Relaxed crystal structures

Sc3SeS2 (Immm), relaxed in r2SCAN:
{"group": "Immm", "cell": {"a": 3.742, "b": 5.292, "c": 11.253}, "sites": [["Sc", "2a", 0, 0, 0], ["Sc", "4i", 0, 0, 0.3193], ["Se", "2d", 0.5, 0, 0.5], ["S", "4j", 0.5, 0, 0.1632]]}

ScPdZn (Cmcm), relaxed in r2SCAN:
{"group": "Cmcm", "cell": {"a": 4.286, "b": 9.104, "c": 5.243}, "sites": [["Sc", "4c", 0, 0.2929, 0.25], ["Pd", "4c", 0, 0.5961, 0.25], ["Zn", "4a", 0, 0, 0]]}

Sc4Se3S (R-3m), relaxed in r2SCAN:
{"group": "R-3m", "cell": {"a": 3.815, "c": 37.536}, "sites": [["S", "3a", 0, 0, 0], ["Sc", "6c", 0, 0, 0.1262], ["Se", "6c", 0, 0, 0.2517], ["Sc", "6c", 0, 0, 0.3689], ["Se", "3b", 0, 0, 0.5]]}

ScPdZn (Pnma), relaxed in r2SCAN:
{"group": "Pnma", "cell": {"a": 6.889, "b": 3.612, "c": 8.213}, "sites": [["Sc", "4c", 0.079, 0.25, 0.6988], ["Zn", "4c", 0.1159, 0.25, 0.0705], ["Pd", "4c", 0.2172, 0.25, 0.3833]]}
